Relaxed structures from a DFT study of these cases:
- an O vacancy with added 2 H near the interface of amorphous Al2O3 on amorphous InGaZnO4
- an O vacancy near the interface of amorphous Al2O3 on amorphous InGaZnO4

They can include metastable forms and reference structures, such as a clean host or a free molecule. Learned potentials proposed many of the starting structures, and made any amorphous part.

A periodic cell (Al52Ga20H2In20O157Zn20), relaxed in r2SCAN:
271
Lattice="11 0 0 0 11 0 0 0 25.6374" pbc="T T T"
O 7.568 9.448 0.186
O 0.305 9.873 0.179
Ga 8.302 3.717 0.273
In 2.575 3.872 0.474
Zn 6.977 0.243 0.593
O 5.691 7.142 0.641
Zn 3.58 0.47 0.656
In 9.42 9.035 0.978
O 5.869 3.172 1.132
Ga 5.708 5.252 1.054
O 8.967 5.267 1.104
In 3.55 7.407 1.063
O 1.378 7.661 1.104
In 10.942 6.087 1.165
O 3.85 5.294 1.298
O 9.097 2.579 1.518
Zn 10.986 2.845 1.585
O 3.329 9.757 1.565
O 0.469 0.932 1.683
O 3.194 2.134 1.695
Zn 1.451 9.566 1.799
O 0.969 4.382 2.163
O 5.827 0.223 2.277
O 8.835 10.538 2.392
Ga 5.664 2.042 2.491
O 9.65 7.512 2.482
O 6.387 5.47 2.833
Ga 10.405 0.262 3.007
Zn 8.448 5.8 2.973
O 4.232 7.569 3.083
Zn 8.886 2.851 3.401
In 4.227 9.719 3.434
Ga 2.831 2.009 3.474
O 0.439 9.711 3.477
O 7.192 1.994 3.714
O 1.043 6.68 3.666
O 4.627 2.659 3.935
Zn 4.91 4.683 3.925
Ga 1.304 4.84 3.948
Ga 10.735 7.951 3.918
In 7.331 10.771 3.929
O 9.444 4.488 4.215
O 3.017 0.335 4.262
Zn 2.842 7.06 4.342
In 6.015 7.203 4.295
O 10.116 1.449 4.359
O 5.998 9.272 4.366
O 1.603 2.937 4.456
O 3.148 5.112 4.567
O 7.959 6.814 4.924
O 2.938 8.822 5.14
Zn 1.533 10.146 5.116
Ga 6.193 2.508 5.226
O 6.253 4.275 5.447
Zn 10.746 3.195 5.568
O 8.471 10.136 5.558
O 10.611 8.162 5.71
O 6.003 0.814 5.793
O 0.794 4.921 5.873
Zn 3.985 0.639 5.992
In 8.33 4.928 5.991
O 5.002 6.742 6.121
In 9.689 0.616 6.331
In 2.598 3.825 6.304
H 3.421 2.061 6.431
O 9.072 2.741 6.53
In 8.636 8.188 6.517
Zn 0.295 6.588 6.747
O 0.646 10.801 6.699
In 3.827 8.191 6.978
O 0.962 2.675 7.344
O 4.342 10.267 7.255
H 1.167 1.72 7.378
Zn 5.584 5.356 7.401
O 9.426 6.293 7.368
O 1.691 7.743 7.626
In 6.522 10.752 7.594
O 4.055 4.107 7.719
O 7.338 4.539 7.843
O 7.077 8.734 7.791
Ga 0.776 9.394 7.913
O 8.486 0.503 8.082
In 8.03 2.622 8.453
O 6.055 1.83 8.551
O 10.108 9.088 8.692
Ga 4.408 2.641 8.761
Zn 8.501 5.592 9.01
O 4.148 8.373 9.079
Ga 3.907 10.294 9.118
O 3.402 1.163 9.253
O 5.788 6.149 9.265
O 1.969 9.83 9.316
In 0.262 3.193 9.358
O 9.335 3.839 9.628
Zn 2.251 7.714 9.635
O 10.979 1.177 9.699
In 6.292 8.171 9.667
O 5.748 10.367 9.739
In 9.384 10.905 9.936
O 1.947 3.994 10.091
Zn 1.707 0.526 10.181
Ga 10 7.918 10.186
O 8.313 7.084 10.263
O 0.526 6.954 10.42
Zn 6.167 1.135 10.532
O 4.621 3.49 10.453
Ga 4.753 5.346 10.509
O 8.069 1.478 10.555
O 3.231 6.478 10.835
Ga 3.013 3.009 11.348
O 9.802 9.39 11.353
In 1.376 5.449 11.668
O 2.197 1.443 11.779
In 9.089 2.799 11.775
O 3.347 9.402 11.894
O 10.941 3.721 12.047
Zn 7.599 6.311 12.014
Ga 4.236 7.601 12.027
O 5.881 8.569 11.999
O 5.498 6.008 12.116
O 5.22 1.265 12.213
O 8.146 4.549 12.437
Zn 4.958 10.38 12.446
O 2.92 4.279 12.633
O 10.135 1.157 12.848
Ga 0.96 1.288 13.116
Ga 9.807 8.944 13.136
O 8.303 7.77 13.253
Ga 2.259 9.123 13.372
Zn 4.412 4.985 13.523
O 3.265 7.343 13.543
O 0.552 8.25 13.462
Ga 5.936 2.053 13.682
O 0.595 5.581 13.669
O 7.797 2.2 13.772
Al 10.974 3.974 13.822
Ga 6.69 8.476 13.781
O 5.893 3.85 14.039
O 1.502 10.763 13.963
Al 7.756 4.085 14.092
O 6.249 10.236 14.081
O 1.015 2.656 14.325
O 9.507 9.933 14.632
Al 0.646 6.955 14.69
In 9.303 1.053 14.825
O 9.488 3.86 14.823
O 7.475 5.599 15.063
O 3.124 9.252 15.12
O 5.75 7.643 15.243
O 5.324 1.477 15.375
O 4.158 5.728 15.404
Al 3.662 7.532 15.354
O 10.217 7.23 15.656
Al 1.965 10.454 15.695
Al 6.181 10.958 15.687
O 3.084 3.427 15.848
O 1.989 6.774 15.766
Al 5.854 5.724 15.879
Al 1.406 2.556 16.096
Al 2.495 5.07 16.137
Al 8.645 6.503 16.087
Al 9.85 8.978 16.108
O 7.828 0.299 16.236
O 2.26 1.034 16.302
O 10.553 1.887 16.419
Al 4.609 2.782 16.421
O 0.716 4.281 16.407
O 8.201 8.261 16.381
O 0.489 9.67 16.395
Al 9.87 3.59 16.667
O 5.763 4.116 16.799
O 5.534 9.779 16.811
Al 6.528 8.254 16.945
O 8.089 2.786 17.201
O 8.926 5.131 17.202
O 3.973 7.695 17.305
O 6.666 6.426 17.383
Al 7.306 4.284 17.633
O 2.733 10.187 17.691
Al 7.913 1.148 17.783
O 4.309 1.941 17.929
O 2.617 5.233 17.899
Al 4.198 9.337 17.861
O 1.542 2.546 18.112
Al 0.995 9.585 18.104
Al 2.646 1.071 18.151
Al 2.763 6.899 18.356
O 10.286 3.483 18.521
Al 1.134 4.329 18.487
O 10.182 9.082 18.54
O 1.39 7.954 18.577
O 6.497 0.539 18.65
Al 10.899 1.795 18.709
O 6.763 8.521 18.725
O 9.338 0.805 18.756
O 0.102 5.755 18.828
O 0.863 0.192 18.861
Al 9.465 5.036 19.209
Al 7.212 6.8 19.15
O 7.475 4.726 19.332
O 8.944 6.829 19.346
Al 10.699 7.426 19.263
Al 5.126 1.512 19.47
O 4.564 9.35 19.638
Al 9.49 10.29 19.653
Al 6.394 9.978 19.798
O 3.354 0.882 19.886
O 3.475 6.768 19.966
O 1.842 4.271 20.292
O 5.962 6.388 20.347
O 6.002 2.796 20.439
O 0.433 1.891 20.495
O 8.005 10.183 20.517
Al 0.976 0.178 20.739
Al 6.162 4.616 20.766
Al 4.861 7.763 20.754
O 2.077 9.743 20.837
O 5.582 0.35 20.879
O 9.795 4.69 20.93
Al 3.762 10.462 20.944
Al 2.948 5.46 21.018
O 0.127 7.448 20.986
O 10.451 10.335 21.088
Al 1.315 3.025 21.431
O 6.217 8.774 21.464
O 4.377 4.556 21.596
Al 6.611 1.651 21.801
Al 0.085 5.758 21.798
Al 1.685 8.149 21.754
O 3.63 8.256 22.012
O 1.855 6.27 22.149
Al 7.609 9.605 22.136
O 8.28 2.324 22.221
O 7.199 4.838 22.279
Al 8.884 4.184 22.367
O 2.697 2.442 22.455
O 1.017 0.416 22.555
O 0.479 3.985 22.624
O 3.881 10.926 22.744
Al 4.144 3.358 22.882
Al 10.623 10.198 22.873
O 7 0.085 23.007
O 9.069 9.048 22.989
O 5.621 2.401 23.097
O 9.792 5.907 23.068
Al 2.489 0.853 23.29
O 0.778 8.809 23.253
O 5.029 6.403 23.579
Al 4.146 7.871 23.628
Al 6.584 5.73 23.687
Al 9.277 7.424 23.739
Al 5.358 10.79 23.72
Al 8.726 1.7 23.836
O 10.01 0.506 24.174
O 9.338 3.514 24.177
O 7.581 7.131 24.185
O 5.354 9.09 24.243
Al 0.119 3.924 24.308
O 4.051 3.433 24.656
O 2.831 7.985 24.757
O 2.191 0.532 24.955
Al 5.721 2.621 24.975
Al 1.05 8.33 24.98
O 7.51 1.93 25.126
O 6.697 4.569 25.064
O 5.207 0.787 25.195
O 1.001 5.127 25.215
O 10.274 7.611 25.196
Al 6.548 8.184 25.192
O 0.633 2.556 25.305
Al 0.474 0.709 25.458

A periodic cell (Al52Ga20H2In20O157Zn20, charge +3, net moment 1 μB), relaxed in r2SCAN:
271
Lattice="11 0 0 0 11 0 0 0 25.6374" pbc="T T T"
Ga 8.324 3.664 0.237
O 0.272 9.836 0.189
O 7.503 9.43 0.265
In 2.559 3.86 0.417
Zn 6.878 0.228 0.592
Zn 3.521 0.504 0.641
O 5.661 7.123 0.669
In 9.391 9.03 0.944
Ga 5.773 5.242 1.019
In 3.532 7.376 1.053
O 1.367 7.63 1.127
O 5.875 3.133 1.196
O 8.924 5.213 1.156
In 10.89 6.077 1.156
O 3.88 5.207 1.43
O 9.167 2.523 1.461
Zn 0.071 2.809 1.536
O 2.988 2.143 1.638
O 3.307 9.773 1.563
O 0.453 0.889 1.671
Zn 1.428 9.56 1.784
O 0.879 4.403 2.221
O 5.818 0.24 2.371
O 9.584 7.521 2.491
O 8.879 10.47 2.46
Ga 5.758 2.086 2.658
O 6.334 5.466 2.856
Ga 10.421 0.27 3.023
Zn 8.389 5.824 2.967
O 4.176 7.542 3.083
Zn 8.956 2.912 3.266
Zn 4.459 4.674 3.347
Ga 2.816 2.061 3.44
In 4.25 9.711 3.373
O 0.463 9.727 3.509
O 7.347 1.918 3.716
O 0.943 6.726 3.709
O 4.519 2.756 3.858
Ga 10.659 8.013 3.914
In 7.338 10.649 3.887
Ga 1.198 4.889 3.974
O 3.062 0.403 4.302
O 9.382 4.459 4.282
Zn 2.725 7.142 4.311
In 5.92 7.09 4.3
O 10.163 1.425 4.433
O 5.961 9.201 4.398
O 1.62 2.95 4.533
O 3.038 5.203 4.569
O 7.896 6.837 4.946
O 2.974 8.868 5.126
Zn 1.581 10.206 5.107
O 6.38 4.098 5.332
Ga 7.056 2.394 5.478
Zn 10.708 3.123 5.519
O 8.389 10.138 5.623
O 10.536 8.202 5.714
Zn 4.265 0.572 5.774
O 6.146 0.885 5.878
H 5.578 4.088 5.886
O 0.658 4.942 5.88
In 8.364 5.065 6.04
O 5.008 6.679 6.194
In 2.485 3.932 6.314
In 9.73 0.506 6.36
O 8.709 2.61 6.389
In 8.596 8.202 6.549
Zn 0.277 6.652 6.743
O 0.681 10.786 6.706
In 3.867 8.235 6.932
O 4.409 10.326 7.202
O 0.83 2.727 7.334
H 1.061 1.784 7.44
O 4.24 3.842 7.365
O 9.415 6.346 7.415
Zn 5.565 5.497 7.624
O 1.716 7.758 7.586
In 6.599 10.736 7.642
O 7.309 4.573 7.815
O 7.084 8.708 7.862
Ga 0.807 9.393 7.929
O 8.572 0.51 8.124
In 8.038 2.624 8.533
O 6.123 1.803 8.604
Ga 4.476 2.611 8.726
O 10.149 9.113 8.719
O 4.194 8.386 9.01
Zn 8.463 5.618 9.057
Ga 3.949 10.31 9.066
O 3.416 1.167 9.151
O 2.025 9.832 9.298
O 5.828 6.148 9.412
O 0.042 1.185 9.638
In 0.252 3.234 9.6
O 9.322 3.881 9.56
Zn 2.306 7.741 9.623
O 5.775 10.372 9.726
In 6.303 8.199 9.765
O 2.011 4.058 10.047
In 9.47 10.93 9.997
Zn 1.762 0.525 10.157
Ga 10.03 7.935 10.213
O 8.339 7.112 10.29
O 4.636 3.509 10.374
O 0.567 6.976 10.383
Zn 6.207 1.096 10.59
O 8.109 1.474 10.567
Ga 4.773 5.34 10.659
O 3.282 6.535 10.835
Ga 3.044 3.026 11.315
O 9.815 9.402 11.374
O 2.196 1.482 11.733
In 1.454 5.533 11.679
In 9.044 2.748 11.902
O 3.358 9.412 11.908
O 10.937 3.711 11.956
O 5.903 8.592 11.981
Zn 7.633 6.331 12.077
Ga 4.261 7.631 12.082
O 5.212 1.282 12.211
O 5.52 6.037 12.211
O 8.131 4.546 12.424
Zn 4.915 10.403 12.533
O 3.009 4.332 12.555
O 10.156 1.125 12.832
Ga 0.985 1.281 13.11
Ga 9.821 8.965 13.177
O 8.31 7.804 13.251
O 0.55 8.241 13.444
Ga 2.25 9.114 13.381
O 3.239 7.331 13.545
Zn 4.413 4.984 13.616
O 0.592 5.594 13.613
Ga 5.94 2.049 13.698
O 7.811 2.189 13.753
Al 10.983 3.983 13.776
Ga 6.708 8.496 13.818
O 1.524 10.768 13.947
O 5.908 3.84 14.03
Al 7.75 4.109 14.103
O 6.233 10.254 14.082
O 1.05 2.685 14.265
Al 0.629 6.948 14.689
O 9.52 9.934 14.674
In 9.309 1.035 14.849
O 9.495 3.871 14.772
O 7.47 5.627 15.051
O 3.147 9.262 15.1
O 5.747 7.664 15.24
O 5.316 1.485 15.374
O 4.164 5.748 15.431
Al 3.654 7.542 15.373
O 10.212 7.234 15.661
Al 1.994 10.465 15.696
Al 6.165 10.966 15.704
O 3.092 3.449 15.82
O 1.98 6.775 15.751
Al 5.862 5.754 15.906
Al 1.411 2.569 16.063
Al 2.479 5.078 16.149
Al 8.636 6.518 16.1
O 7.814 0.302 16.235
Al 9.865 8.981 16.183
O 2.276 1.056 16.276
O 10.567 1.901 16.361
Al 4.609 2.803 16.42
O 0.714 4.288 16.36
O 8.195 8.277 16.371
O 0.525 9.667 16.374
Al 9.885 3.6 16.646
O 5.776 4.13 16.789
O 5.529 9.785 16.822
Al 6.539 8.277 16.964
O 8.1 2.78 17.176
O 8.923 5.126 17.186
O 3.955 7.703 17.309
O 6.674 6.452 17.386
Al 7.316 4.266 17.634
O 2.744 10.206 17.671
Al 7.909 1.151 17.782
O 4.31 1.964 17.924
O 2.606 5.234 17.904
Al 4.196 9.34 17.874
Al 2.654 1.088 18.136
O 1.537 2.549 18.095
Al 1.012 9.591 18.084
Al 2.757 6.899 18.37
O 10.29 3.48 18.505
Al 1.141 4.321 18.512
O 10.161 9.078 18.457
O 1.388 7.966 18.586
O 6.492 0.552 18.656
O 9.344 0.8 18.737
Al 10.903 1.795 18.72
O 6.769 8.534 18.741
O 0.108 5.749 18.829
O 0.863 0.186 18.855
Al 9.466 5.034 19.203
Al 7.216 6.806 19.156
Al 10.7 7.423 19.25
O 7.472 4.728 19.328
O 8.95 6.83 19.33
Al 5.12 1.527 19.466
O 4.565 9.356 19.648
Al 9.483 10.274 19.62
Al 6.394 9.993 19.803
O 3.362 0.89 19.874
O 3.475 6.763 19.973
O 1.853 4.255 20.299
O 5.982 2.812 20.445
O 5.97 6.4 20.362
O 0.434 1.879 20.495
O 8.009 10.186 20.517
Al 0.966 0.16 20.728
Al 6.159 4.627 20.765
Al 4.858 7.769 20.758
O 2.087 9.742 20.847
O 5.589 0.362 20.895
O 9.783 4.686 20.925
Al 3.762 10.477 20.936
Al 2.947 5.456 21.03
O 0.12 7.444 20.979
O 10.454 10.287 21.055
Al 1.318 3.01 21.435
O 6.203 8.79 21.492
O 4.379 4.568 21.629
Al 1.684 8.134 21.745
Al 6.594 1.671 21.787
Al 0.074 5.75 21.788
O 3.621 8.223 22.024
Al 7.613 9.606 22.134
O 8.264 2.311 22.213
O 1.839 6.257 22.154
O 7.195 4.824 22.288
Al 8.878 4.152 22.357
O 0.984 0.401 22.549
O 2.69 2.428 22.483
O 0.465 3.967 22.616
O 3.875 10.915 22.743
Al 10.613 10.162 22.845
Al 4.144 3.345 22.886
O 7.036 0.092 23.048
O 9.061 9.024 22.995
O 5.61 2.372 23.122
O 9.795 5.881 23.082
Al 2.465 0.821 23.277
O 0.769 8.786 23.259
Al 4.138 7.868 23.635
Al 6.587 5.716 23.688
O 5.037 6.407 23.663
Al 9.27 7.399 23.733
Al 5.355 10.794 23.711
Al 8.649 1.603 23.808
O 9.976 0.459 24.172
O 9.316 3.483 24.178
O 7.583 7.11 24.225
Al 0.093 3.895 24.289
O 5.334 9.096 24.264
O 4.071 3.459 24.673
O 2.819 7.947 24.776
O 2.153 0.467 24.937
Al 5.713 2.605 25.006
Al 1.036 8.305 24.975
O 7.489 1.908 25.15
O 6.694 4.543 25.08
O 5.176 0.775 25.218
O 0.978 5.084 25.243
O 10.258 7.576 25.211
Al 6.517 8.163 25.193
O 0.631 2.52 25.27
Al 0.437 0.673 25.42

A periodic cell (Al52Ga20H2In20O157Zn20, charge +4), relaxed in r2SCAN:
271
Lattice="11 0 0 0 11 0 0 0 25.6374" pbc="T T T"
Ga 8.354 3.647 0.186
O 0.262 9.829 0.194
O 7.488 9.419 0.29
In 2.56 3.85 0.41
Zn 6.847 0.212 0.611
Zn 3.503 0.506 0.628
O 5.66 7.113 0.692
In 9.385 9.028 0.946
Ga 5.775 5.227 1.026
In 3.525 7.354 1.05
In 10.877 6.066 1.148
O 1.363 7.622 1.139
O 5.854 3.119 1.208
O 8.917 5.187 1.189
O 9.164 2.503 1.444
O 3.876 5.192 1.442
Zn 0.071 2.802 1.523
O 2.974 2.139 1.644
O 3.3 9.78 1.564
O 0.447 0.882 1.672
Zn 1.422 9.563 1.777
O 0.853 4.398 2.241
O 5.811 0.233 2.4
O 9.579 7.519 2.501
O 8.881 10.454 2.487
Ga 5.759 2.082 2.672
O 6.324 5.455 2.874
Ga 10.418 0.277 3.029
Zn 8.378 5.843 2.968
O 4.173 7.536 3.086
Zn 8.922 2.971 3.213
Zn 4.446 4.661 3.347
Ga 2.814 2.058 3.443
In 4.256 9.701 3.355
O 0.468 9.729 3.513
O 7.362 1.917 3.714
O 0.945 6.731 3.734
O 4.518 2.745 3.873
Ga 10.662 8.021 3.91
In 7.341 10.642 3.898
Ga 1.199 4.894 3.978
O 3.065 0.399 4.306
O 9.376 4.441 4.307
Zn 2.725 7.144 4.313
In 5.91 7.085 4.298
O 5.952 9.199 4.411
O 10.179 1.402 4.464
O 1.629 2.948 4.543
O 3.037 5.201 4.584
O 7.883 6.831 4.949
O 2.982 8.87 5.129
Zn 1.582 10.203 5.103
O 6.386 4.08 5.343
Ga 7.083 2.387 5.476
Zn 10.703 3.111 5.501
Zn 4.309 0.517 5.728
O 10.522 8.208 5.712
O 8.37 10.141 5.651
O 6.166 0.882 5.875
H 5.578 4.055 5.888
O 0.652 4.944 5.878
In 8.356 5.061 6.046
O 5 6.675 6.195
In 2.463 3.934 6.323
In 9.738 0.494 6.374
O 8.719 2.597 6.402
In 8.591 8.196 6.551
Zn 0.27 6.659 6.732
O 0.683 10.774 6.704
In 3.872 8.238 6.931
O 4.428 10.323 7.192
O 0.849 2.739 7.326
O 4.221 3.821 7.348
O 9.41 6.345 7.408
H 1.078 1.802 7.463
Zn 5.566 5.497 7.619
O 1.718 7.757 7.577
In 6.618 10.73 7.639
O 7.303 4.572 7.816
O 7.081 8.697 7.862
Ga 0.809 9.388 7.931
O 8.584 0.504 8.134
In 8.048 2.622 8.541
O 6.132 1.806 8.593
Ga 4.487 2.611 8.724
O 10.154 9.116 8.721
O 4.199 8.391 9.001
O 3.424 1.165 9.126
Zn 8.458 5.622 9.059
Ga 3.962 10.314 9.056
O 2.035 9.837 9.285
O 5.824 6.149 9.403
O 9.325 3.895 9.535
O 0.051 1.194 9.602
Zn 2.312 7.755 9.628
In 0.242 3.247 9.686
O 5.789 10.374 9.709
In 6.306 8.197 9.772
In 9.49 10.944 10.016
Zn 1.771 0.535 10.136
O 2.013 4.08 10.051
Ga 10.032 7.941 10.22
O 8.341 7.116 10.287
O 4.636 3.515 10.361
O 0.573 6.989 10.381
Zn 6.214 1.089 10.591
O 8.115 1.482 10.562
Ga 4.778 5.344 10.663
O 3.293 6.548 10.828
Ga 3.047 3.041 11.314
O 9.811 9.407 11.376
O 2.179 1.501 11.708
In 1.479 5.568 11.693
In 9.024 2.735 11.938
O 3.364 9.416 11.899
O 10.921 3.705 11.95
O 5.913 8.598 11.968
Zn 7.639 6.336 12.089
Ga 4.272 7.638 12.084
O 5.211 1.285 12.2
O 5.528 6.044 12.209
O 8.12 4.544 12.421
O 3.024 4.348 12.549
Zn 4.91 10.407 12.547
O 10.153 1.106 12.818
Ga 0.982 1.28 13.101
O 8.315 7.814 13.246
Ga 9.826 8.976 13.188
O 0.55 8.243 13.435
Ga 2.252 9.114 13.373
O 3.236 7.33 13.534
Zn 4.42 4.993 13.626
O 0.585 5.601 13.601
Ga 5.935 2.05 13.694
O 7.807 2.184 13.754
Al 10.982 3.989 13.778
Ga 6.717 8.504 13.826
O 1.533 10.771 13.931
O 5.907 3.84 14.024
Al 7.743 4.118 14.107
O 6.232 10.26 14.077
O 1.048 2.685 14.249
Al 0.625 6.953 14.687
O 9.524 9.937 14.687
O 9.489 3.872 14.762
In 9.309 1.032 14.857
O 7.466 5.639 15.046
O 3.155 9.268 15.085
O 5.745 7.675 15.237
O 5.31 1.49 15.365
O 4.166 5.757 15.432
Al 3.655 7.549 15.372
O 1.982 6.78 15.741
O 10.213 7.239 15.664
Al 2.002 10.47 15.684
Al 6.16 10.973 15.703
O 3.091 3.458 15.807
Al 5.862 5.769 15.913
Al 1.411 2.574 16.052
Al 2.472 5.084 16.145
Al 8.635 6.525 16.1
O 7.807 0.308 16.236
Al 9.872 8.985 16.206
O 2.276 1.061 16.265
O 0.709 4.293 16.333
O 10.566 1.907 16.353
Al 4.609 2.816 16.41
O 8.194 8.284 16.366
O 0.54 9.668 16.362
Al 9.886 3.608 16.645
O 5.78 4.139 16.784
O 5.53 9.793 16.825
Al 6.543 8.289 16.969
O 8.1 2.784 17.179
O 8.922 5.13 17.181
O 3.956 7.711 17.309
O 6.674 6.466 17.389
Al 7.318 4.272 17.636
O 2.753 10.215 17.666
Al 7.909 1.156 17.783
O 4.31 1.971 17.909
O 2.601 5.239 17.899
Al 4.201 9.347 17.879
Al 2.658 1.093 18.125
O 1.537 2.553 18.087
Al 1.024 9.597 18.071
Al 2.761 6.902 18.369
O 10.158 9.079 18.424
O 10.293 3.482 18.503
Al 1.149 4.32 18.526
O 1.391 7.97 18.576
O 6.492 0.561 18.664
O 9.345 0.799 18.734
Al 10.905 1.796 18.719
O 6.774 8.547 18.746
O 0.112 5.743 18.843
O 0.866 0.186 18.851
Al 9.467 5.032 19.219
Al 7.224 6.817 19.156
Al 10.708 7.423 19.241
O 7.471 4.746 19.328
O 8.958 6.835 19.331
Al 5.115 1.538 19.45
Al 9.486 10.267 19.607
O 4.574 9.373 19.657
Al 6.401 10.009 19.809
O 3.384 0.892 19.866
O 3.483 6.766 19.971
O 1.868 4.249 20.299
O 5.964 2.851 20.413
O 5.981 6.424 20.373
O 0.44 1.879 20.493
O 8.018 10.178 20.52
Al 0.962 0.158 20.726
Al 6.162 4.657 20.766
Al 4.857 7.781 20.761
O 2.093 9.749 20.85
O 5.62 0.392 20.919
O 9.775 4.665 20.939
Al 3.761 10.485 20.938
Al 2.951 5.46 21.031
O 0.133 7.453 20.965
O 10.458 10.272 21.043
Al 1.317 3.013 21.438
O 6.191 8.812 21.512
O 4.384 4.579 21.645
Al 6.572 1.751 21.735
Al 1.689 8.131 21.741
Al 0.073 5.757 21.78
O 3.621 8.221 22.028
O 1.841 6.26 22.149
Al 7.63 9.579 22.127
O 8.241 2.283 22.239
O 7.192 4.812 22.295
Al 8.883 4.134 22.392
O 2.69 2.418 22.48
O 0.975 0.393 22.55
O 0.481 3.978 22.619
O 3.88 10.914 22.744
Al 10.62 10.139 22.833
Al 4.138 3.341 22.887
O 9.069 9.005 22.986
O 7.105 0.058 23.123
O 5.602 2.353 23.117
O 9.812 5.919 23.057
Al 2.459 0.812 23.274
O 0.776 8.776 23.262
Al 4.137 7.87 23.64
Al 8.467 1.335 23.747
Al 6.59 5.705 23.698
O 5.046 6.417 23.692
Al 9.271 7.396 23.74
Al 5.36 10.794 23.709
O 9.941 0.404 24.16
O 9.315 3.605 24.185
O 7.587 7.099 24.244
Al 0.086 3.898 24.285
O 5.333 9.099 24.273
O 4.072 3.45 24.674
O 2.818 7.944 24.786
O 2.134 0.46 24.934
Al 5.715 2.606 25.013
Al 1.034 8.298 24.978
O 7.482 1.887 25.147
O 6.682 4.523 25.089
O 5.17 0.77 25.222
O 10.254 7.57 25.224
Al 6.507 8.149 25.2
O 0.608 2.508 25.261
O 0.987 5.072 25.257
Al 0.409 0.666 25.401
